Relaxed surfaces of TiCrN2 (R-3m)

Miller indices refer to the conventional cell with roughly a = 3.0 Å, c = 14.5 Å. A slab's termination, or an adsorbate's site, needn't be the most stable one. Unless it was free, the lattice is the bulk crystal's, which may come from another functional.

A (10-14) slab (5 Cr, 10 N and 5 Ti atoms, net moment 11.9 μB), relaxed in r2SCAN:
20
Lattice="2.9926 0 0 0 5.8593 0 0 0 23.1058" pbc="T T F"
N 0 2.714 7.326
N 0 5.676 7.347
Cr 1.496 4.198 7.383
Ti 1.496 1.268 7.476
Ti 0 2.831 9.444
N 1.496 4.295 9.431
N 1.496 1.305 9.457
Cr 0 5.695 9.469
N 0 5.816 11.538
Cr 1.496 1.401 11.553
N 0 2.845 11.568
Ti 1.496 4.331 11.553
N 1.496 1.498 13.649
Cr 0 2.967 13.636
N 1.496 4.367 13.674
Ti 0 5.831 13.661
Ti 1.496 1.535 15.63
Cr 1.496 4.464 15.723
N 0 0.089 15.78
N 0 2.986 15.759

A (10-17) slab (14 Cr, 28 N and 14 Ti atoms, net moment 33.7 μB), relaxed in r2SCAN:
56
Lattice="2.9926 0 0 0 15.357 0 0 0 25.8798" pbc="T T F"
Cr 0 4.178 7.587
N 1.496 2.94 7.712
N 0 10.409 7.855
Ti 0 1.547 8.291
Ti 1.496 9.22 8.265
N 1.496 0.155 8.545
N 0 7.758 8.588
Cr 1.496 6.41 8.974
Cr 0 14.154 8.964
N 0 5.026 9.306
N 1.496 12.746 9.307
Ti 0 11.367 9.464
Ti 1.496 3.611 9.782
N 1.496 9.864 10.115
N 0 2.138 10.175
Cr 1.496 0.743 10.602
Cr 0 8.433 10.567
N 1.496 7.059 10.923
N 0 14.735 10.907
Ti 0 5.634 11.338
Ti 1.496 13.299 11.338
N 0 11.895 11.729
N 1.496 4.205 11.802
Cr 1.496 10.512 12.115
Cr 0 2.817 12.161
N 1.496 1.43 12.536
N 0 9.115 12.527
Ti 0 0 12.94
Ti 1.496 7.678 12.94
N 1.496 13.927 13.344
N 0 6.242 13.353
Cr 0 12.54 13.719
Cr 1.496 4.845 13.765
N 1.496 11.152 14.078
N 0 3.462 14.15
Ti 1.496 2.058 14.542
Ti 0 9.723 14.542
N 0 0.622 14.972
N 1.496 8.298 14.957
Cr 0 6.924 15.313
Cr 1.496 14.614 15.278
N 0 13.219 15.705
N 1.496 5.493 15.764
Ti 1.496 11.746 16.098
Ti 0 3.99 16.416
N 1.496 2.611 16.572
N 0 10.331 16.574
Cr 0 1.203 16.916
Cr 1.496 8.947 16.906
N 0 7.599 17.292
N 1.496 15.202 17.335
Ti 1.496 6.137 17.614
Ti 0 13.81 17.589
N 0 4.948 18.025
N 1.496 12.417 18.167
Cr 0 11.179 18.292
